Relaxed structures: P4/mmm MnPd(110) on P31c Si3N4(10-10)

6 cells of MnPd(110) on 2 of Si3N4(10-10), with [1-10] along [1-210]; the film is strained by +4.0% and −3.6% in the plane and −0.2% along its normal. The learned potential PET-MAD placed the film on the substrate, for up to three pairs of terminations. DFT then relaxed up to 6 Å on each side of the interface, with the rest of the substrate held and the rest of the film rigid, and the same atoms of each slab alone.

The interface (36 Mn, 96 N, 36 Pd and 72 Si atoms), relaxed in r2SCAN+rVV10:
240
Lattice="0 7.7442 0 -11.2272 0 0 0 0 44.8" pbc="T T F"
N -10.384 6.242 6.56
N -4.771 6.242 6.56
N -9.709 1.291 6.743
N -4.096 1.291 6.743
N -8.443 3.973 7.141
N -2.829 3.973 7.141
Si -10.549 0.008 7.251
Si -4.936 0.008 7.251
Si -9.388 5.329 7.443
Si -3.775 5.329 7.443
Si -9.474 2.566 7.752
Si -3.86 2.566 7.752
Si -7.068 3.574 8.41
Si -1.454 3.574 8.41
N -11.09 2.799 8.648
N -5.476 2.799 8.648
N -5.782 0 8.793
N -0.168 0 8.793
N -8.212 2.407 8.95
N -2.599 2.407 8.95
N -9.683 5.553 9.116
N -4.07 5.553 9.116
N -6.954 5.07 9.315
N -1.34 5.07 9.315
Si -5.631 6.179 9.57
Si -0.017 6.179 9.57
Si -5.647 1.431 9.838
Si -0.034 1.431 9.838
Si -8.431 5.232 10.233
Si -2.817 5.232 10.233
Si -8.442 2.238 10.6
Si -2.828 2.238 10.6
N -9.784 1.181 10.812
N -4.171 1.181 10.812
N -6.88 1.651 11.099
N -1.266 1.651 11.099
N -8.733 3.848 11.204
N -3.12 3.848 11.204
N -11.046 6.541 11.258
N -5.433 6.541 11.258
N -8.233 6.516 11.353
N -2.62 6.516 11.353
Si -9.64 7.454 11.714
Si -4.027 7.454 11.714
Si -6.78 6.429 12.3
Si -1.166 6.429 12.3
Si -6.78 1.629 12.843
Si -1.166 1.629 12.843
Si -8.422 4.094 12.872
Si -2.808 4.094 12.872
N -6.89 4.9 13.116
N -1.277 4.9 13.116
N -9.584 0 13.421
N -6.777 0 13.421
N -3.97 0 13.421
N -1.163 0 13.421
N -11.009 2.452 13.442
N -8.203 2.452 13.4
N -5.396 2.452 13.442
N -2.589 2.452 13.4
N -9.697 4.9 13.726
N -4.083 4.9 13.726
Si -9.587 1.629 13.999
Si -3.973 1.629 13.999
Si -5.615 4.094 13.971
Si -0.001 4.094 13.971
Si -9.587 6.429 14.543
Si -3.973 6.429 14.543
Si -6.78 7.431 15.121
Si -1.166 7.431 15.121
N -11.009 6.5 15.534
N -5.396 6.5 15.534
N -8.203 6.536 15.555
N -2.589 6.536 15.555
N -9.697 1.687 15.732
N -4.083 1.687 15.732
N -5.929 3.872 15.657
N -0.316 3.872 15.657
N -6.89 1.158 16.037
N -1.277 1.158 16.037
Si -5.615 2.301 16.308
Si -0.001 2.301 16.308
Si -5.615 5.221 16.692
Si -0.001 5.221 16.692
Si -8.422 1.349 16.857
Si -2.808 1.349 16.857
Si -8.422 6.173 17.241
Si -2.808 6.173 17.241
N -9.697 5.03 17.512
N -4.083 5.03 17.512
N -6.89 5.559 17.817
N -1.277 5.559 17.817
N -8.736 0 17.892
N -3.123 0 17.892
N -8.203 2.628 18.015
N -2.589 2.628 18.015
N -11.009 2.664 17.994
N -5.396 2.664 17.994
Si -9.587 3.558 18.428
Si -3.973 3.558 18.428
Si -6.78 2.557 19.006
Si -1.166 2.557 19.006
Si -6.78 5.501 19.55
Si -1.166 5.501 19.55
Si -8.422 0.222 19.578
Si -2.808 0.222 19.578
N -6.89 1.028 19.823
N -1.277 1.028 19.823
N -9.584 3.872 20.128
N -6.777 3.872 20.128
N -3.97 3.872 20.128
N -1.163 3.872 20.128
N -11.009 6.324 20.149
N -8.203 6.324 20.107
N -5.396 6.324 20.149
N -2.589 6.324 20.107
N -9.697 1.028 20.433
N -4.083 1.028 20.433
Si -5.615 0.222 20.677
Si -0.001 0.222 20.677
Si -9.587 5.501 20.706
Si -3.973 5.501 20.706
Si -9.577 2.557 21.248
Si -3.972 2.559 21.219
Si -6.789 3.553 21.832
Si -1.157 3.561 21.834
N -10.991 2.628 22.234
N -5.389 2.627 22.192
N -2.585 2.661 22.212
N -8.21 2.65 22.283
N -9.709 5.548 22.44
N -4.071 5.574 22.437
N -5.949 7.727 22.354
N -0.29 7.74 22.396
N -6.888 5.02 22.755
N -1.295 5 22.809
Si -5.604 6.163 23.02
Si -0.002 6.156 23.065
Si -5.597 1.35 23.326
Si -11.191 1.366 23.409
Si -2.839 5.236 23.619
Si -8.42 5.272 23.565
Si -2.84 2.309 23.869
Si -8.431 2.297 23.989
N -4.073 1.126 24.13
N -9.723 1.166 24.345
N -1.262 1.862 24.449
N -6.808 1.808 24.454
N -3.331 3.835 24.555
N -8.772 3.903 24.605
N -8.173 6.613 24.634
N -5.363 6.485 24.71
N -2.566 6.533 24.747
N -10.999 6.438 24.765
Si -3.973 7.457 25.183
Si -9.591 7.384 25.31
Si -6.787 6.522 25.689
Si -1.169 6.492 25.789
Si -6.488 1.804 26.153
Si -1.312 1.772 26.153
Si -3.836 3.576 26.191
Si -8.336 3.994 26.25
N -2.893 2.196 26.616
N -7.067 5.086 26.591
N -6.498 0.15 26.714
N -0.923 0.225 26.687
N -8.027 2.375 26.716
N -1.494 5.347 27.059
Mn -3.945 0.845 27.544
Pd -9.327 6.795 27.807
Pd -5.46 3.175 27.924
Mn -3.327 5.106 28.045
Mn -10.925 0.972 28.103
Pd -1.463 3.012 28.224
Mn -11.187 5.049 28.222
Mn -7.622 0.969 28.259
Pd -9.349 3.188 28.295
Pd -5.475 6.808 28.357
Mn -7.415 5.073 28.489
Pd -1.774 7.052 28.485
Mn -3.629 3.043 30.078
Pd -5.535 1.206 30.157
Mn -7.375 3.078 30.227
Pd -5.424 4.96 30.244
Mn -3.659 7.007 30.244
Pd -9.282 1.135 30.258
Pd -1.744 1.204 30.3
Mn -11.112 3.102 30.274
Pd -1.795 5.018 30.314
Pd -9.29 5.079 30.276
Mn -11.097 6.97 30.288
Mn -7.391 6.969 30.29
Mn -7.367 1.167 32.245
Mn -3.644 1.173 32.23
Pd -5.494 3.08 32.243
Mn -7.361 5.024 32.236
Pd -5.508 6.978 32.236
Mn -11.136 1.169 32.276
Pd -9.245 3.099 32.256
Pd -1.786 3.104 32.266
Mn -11.132 5.036 32.279
Mn -3.644 5.022 32.265
Pd -9.247 6.976 32.281
Pd -1.777 6.979 32.265
Pd -9.252 1.165 34.261
Pd -5.509 1.165 34.261
Pd -1.767 1.165 34.261
Mn -11.123 3.101 34.261
Mn -7.38 3.101 34.261
Mn -3.638 3.101 34.261
Pd -9.252 5.037 34.261
Pd -5.509 5.037 34.261
Pd -1.767 5.037 34.261
Mn -11.123 6.973 34.261
Mn -7.38 6.973 34.261
Mn -3.638 6.973 34.261
Mn -11.123 1.165 36.267
Mn -7.38 1.165 36.267
Mn -3.638 1.165 36.267
Pd -9.252 3.101 36.267
Pd -5.509 3.101 36.267
Pd -1.767 3.101 36.267
Mn -11.123 5.037 36.267
Mn -7.38 5.037 36.267
Mn -3.638 5.037 36.267
Pd -9.252 6.973 36.267
Pd -5.509 6.973 36.267
Pd -1.767 6.973 36.267
Pd -9.252 1.165 38.272
Pd -5.509 1.165 38.272
Pd -1.767 1.165 38.272
Mn -11.123 3.101 38.272
Mn -7.38 3.101 38.272
Mn -3.638 3.101 38.272
Pd -9.252 5.037 38.272
Pd -5.509 5.037 38.272
Pd -1.767 5.037 38.272
Mn -11.123 6.973 38.272
Mn -7.38 6.973 38.272
Mn -3.638 6.973 38.272

The strained slab of P4/mmm MnPd(110) alone (36 Mn and 36 Pd atoms), relaxed in r2SCAN+rVV10:
72
Lattice="0 7.7442 0 -11.2272 0 0 0 0 23.04" pbc="T T F"
Mn -7.547 1.113 6.493
Mn -3.805 1.113 6.493
Mn -0.062 1.113 6.493
Mn -7.547 4.985 6.493
Mn -3.805 4.985 6.493
Mn -0.062 4.985 6.493
Pd -9.418 3.049 6.572
Pd -5.676 3.049 6.572
Pd -1.933 3.049 6.572
Pd -9.418 6.921 6.572
Pd -5.676 6.921 6.572
Pd -1.933 6.921 6.572
Pd -9.418 1.113 8.527
Pd -5.676 1.113 8.527
Pd -1.933 1.113 8.527
Mn -7.547 3.049 8.495
Mn -3.805 3.049 8.495
Mn -0.062 3.049 8.495
Pd -9.418 4.985 8.527
Pd -5.676 4.985 8.527
Pd -1.933 4.985 8.527
Mn -7.547 6.921 8.495
Mn -3.805 6.921 8.495
Mn -0.062 6.921 8.495
Mn -7.547 1.113 10.52
Mn -3.805 1.113 10.52
Mn -0.062 1.113 10.52
Pd -9.418 3.049 10.511
Pd -5.676 3.049 10.511
Pd -1.933 3.049 10.511
Mn -7.547 4.985 10.52
Mn -3.805 4.985 10.52
Mn -0.062 4.985 10.52
Pd -9.418 6.921 10.511
Pd -5.676 6.921 10.511
Pd -1.933 6.921 10.511
Pd -9.418 1.113 12.523
Pd -5.676 1.113 12.523
Pd -1.933 1.113 12.523
Mn -7.547 3.049 12.523
Mn -3.805 3.049 12.523
Mn -0.062 3.049 12.523
Pd -9.418 4.985 12.523
Pd -5.676 4.985 12.523
Pd -1.933 4.985 12.523
Mn -7.547 6.921 12.523
Mn -3.805 6.921 12.523
Mn -0.062 6.921 12.523
Mn -7.547 1.113 14.529
Mn -3.805 1.113 14.529
Mn -0.062 1.113 14.529
Pd -9.418 3.049 14.529
Pd -5.676 3.049 14.529
Pd -1.933 3.049 14.529
Mn -7.547 4.985 14.529
Mn -3.805 4.985 14.529
Mn -0.062 4.985 14.529
Pd -9.418 6.921 14.529
Pd -5.676 6.921 14.529
Pd -1.933 6.921 14.529
Pd -9.418 1.113 16.534
Pd -5.676 1.113 16.534
Pd -1.933 1.113 16.534
Mn -7.547 3.049 16.534
Mn -3.805 3.049 16.534
Mn -0.062 3.049 16.534
Pd -9.418 4.985 16.534
Pd -5.676 4.985 16.534
Pd -1.933 4.985 16.534
Mn -7.547 6.921 16.534
Mn -3.805 6.921 16.534
Mn -0.062 6.921 16.534
